Relaxed surfaces of NbGa2 (Pnma)

Miller indices refer to the conventional cell with roughly a = 5.5 Å, b = 3.9 Å, c = 9.0 Å. A slab's termination, or an adsorbate's site, needn't be the most stable one. Unless it was free, the lattice is the bulk crystal's, which may come from another functional.

A (013) slab (24 Ga and 12 Nb atoms), relaxed in RPBE:
36
Lattice="5.6101 0 0 0 14.891 0 0 0 20.0973" pbc="T T F"
Ga 4.836 5.174 7.328
Ga 3.58 12.62 7.328
Ga 3.531 2.621 7.389
Ga 1.992 5.236 7.404
Ga 4.884 10.067 7.389
Ga 0.813 12.682 7.404
Ga 2.133 0.316 7.604
Ga 0.673 7.762 7.604
Nb 5.012 0.091 7.765
Nb 3.403 7.537 7.765
Nb 0.671 2.81 7.896
Nb 2.134 10.256 7.896
Ga 4.73 2.112 9.915
Nb 3.404 4.578 9.94
Ga 3.685 9.558 9.915
Nb 5.011 12.024 9.94
Ga 4.98 7.082 10.037
Ga 3.435 14.527 10.037
Ga 0.63 4.737 10.061
Ga 2.175 12.182 10.061
Ga 1.925 2.261 10.182
Nb 2.206 7.24 10.157
Ga 0.88 9.706 10.182
Nb 0.599 14.685 10.157
Nb 3.476 1.563 12.202
Nb 4.939 9.008 12.202
Nb 2.207 4.282 12.333
Nb 0.598 11.727 12.333
Ga 4.938 4.057 12.494
Ga 3.478 11.502 12.494
Ga 0.726 1.752 12.708
Ga 3.618 6.582 12.693
Ga 2.079 9.197 12.708
Ga 4.797 14.027 12.693
Ga 0.775 6.644 12.77
Ga 2.031 14.09 12.77

A (013) slab with H added as an adsorbate (24 Ga, 1 H and 12 Nb atoms), relaxed in RPBE with the first 18 atoms held:
37
Lattice="5.6101 0 0 0 14.891 0 0 0 20.0973" pbc="T T F"
Ga 3.531 2.621 6.139
Ga 4.836 5.174 6.078
Ga 4.884 10.067 6.139
Ga 3.58 12.62 6.078
Ga 1.992 5.236 6.154
Ga 0.813 12.682 6.154
Ga 2.133 0.316 6.354
Ga 0.673 7.762 6.354
Nb 5.012 0.091 6.515
Nb 3.403 7.537 6.515
Nb 0.671 2.81 6.646
Nb 2.134 10.256 6.646
Ga 4.73 2.112 8.665
Nb 3.404 4.578 8.69
Ga 3.685 9.558 8.665
Nb 5.011 12.024 8.69
Ga 4.98 7.082 8.787
Ga 3.435 14.527 8.787
Ga 0.629 4.738 8.808
Ga 2.153 12.204 8.779
Ga 1.925 2.267 8.929
Nb 2.212 7.242 8.901
Ga 0.877 9.717 8.925
Nb 0.6 14.688 8.904
Nb 3.471 1.577 10.951
Nb 4.976 9.085 10.982
Nb 2.209 4.311 11.083
Ga 3.398 11.592 11.145
Nb 0.555 11.726 11.109
Ga 4.939 4.075 11.233
Ga 2.172 9.19 11.417
Ga 0.718 1.778 11.46
Ga 3.643 6.611 11.467
Ga 0.789 6.681 11.541
Ga 1.999 14.128 11.537
Ga 4.786 14.065 11.488
H 5.509 10.318 12.338

A (013) slab with H added as an adsorbate (24 Ga, 1 H and 12 Nb atoms), relaxed in RPBE with the first 18 atoms held:
37
Lattice="5.6101 0 0 0 14.891 0 0 0 20.0973" pbc="T T F"
Ga 3.531 2.621 6.139
Ga 4.836 5.174 6.078
Ga 4.884 10.067 6.139
Ga 3.58 12.62 6.078
Ga 1.992 5.236 6.154
Ga 0.813 12.682 6.154
Ga 2.133 0.316 6.354
Ga 0.673 7.762 6.354
Nb 5.012 0.091 6.515
Nb 3.403 7.537 6.515
Nb 0.671 2.81 6.646
Nb 2.134 10.256 6.646
Ga 4.73 2.112 8.665
Nb 3.404 4.578 8.69
Ga 3.685 9.558 8.665
Nb 5.011 12.024 8.69
Ga 4.98 7.082 8.787
Ga 3.435 14.527 8.787
Ga 0.64 4.741 8.799
Ga 2.172 12.191 8.817
Ga 1.941 2.262 8.924
Nb 2.203 7.242 8.903
Ga 0.878 9.704 8.925
Nb 0.593 14.7 8.935
Nb 4.941 9 10.943
Nb 3.536 1.553 10.991
Nb 2.22 4.289 11.083
Nb 0.596 11.715 11.088
Ga 4.952 4.096 11.214
Ga 3.462 11.453 11.237
Ga 4.713 13.924 11.334
Ga 3.621 6.592 11.444
Ga 0.812 1.836 11.528
Ga 0.78 6.646 11.525
Ga 2.072 9.176 11.459
Ga 1.975 14.117 11.541
H 4.825 1.323 12.411

A (013) slab with N added as an adsorbate (24 Ga, 1 N and 12 Nb atoms), relaxed in RPBE with the first 18 atoms held:
37
Lattice="5.6101 0 0 0 14.891 0 0 0 20.0973" pbc="T T F"
Ga 3.531 2.621 6.139
Ga 4.836 5.174 6.078
Ga 4.884 10.067 6.139
Ga 3.58 12.62 6.078
Ga 1.992 5.236 6.154
Ga 0.813 12.682 6.154
Ga 2.133 0.316 6.354
Ga 0.673 7.762 6.354
Nb 5.012 0.091 6.515
Nb 3.403 7.537 6.515
Nb 0.671 2.81 6.646
Nb 2.134 10.256 6.646
Ga 4.73 2.112 8.665
Nb 3.404 4.578 8.69
Ga 3.685 9.558 8.665
Nb 5.011 12.024 8.69
Ga 4.98 7.082 8.787
Ga 3.435 14.527 8.787
Ga 0.652 4.781 8.685
Ga 2.174 12.174 8.805
Ga 1.948 2.272 8.937
Nb 2.2 7.235 8.917
Ga 0.87 9.696 8.921
Nb 0.612 14.69 8.896
Nb 4.928 9.049 10.96
Nb 3.488 1.564 11.051
Ga 5.026 4.184 11.09
Nb 0.606 11.727 11.086
Nb 2.222 4.381 11.215
Ga 3.478 11.498 11.234
Ga 0.64 1.617 11.309
Ga 3.555 6.767 11.464
Ga 2.066 9.249 11.489
Ga 2.05 14.024 11.521
Ga 4.806 13.978 11.475
Ga 0.74 6.764 11.637
N 3.351 3.158 12.175
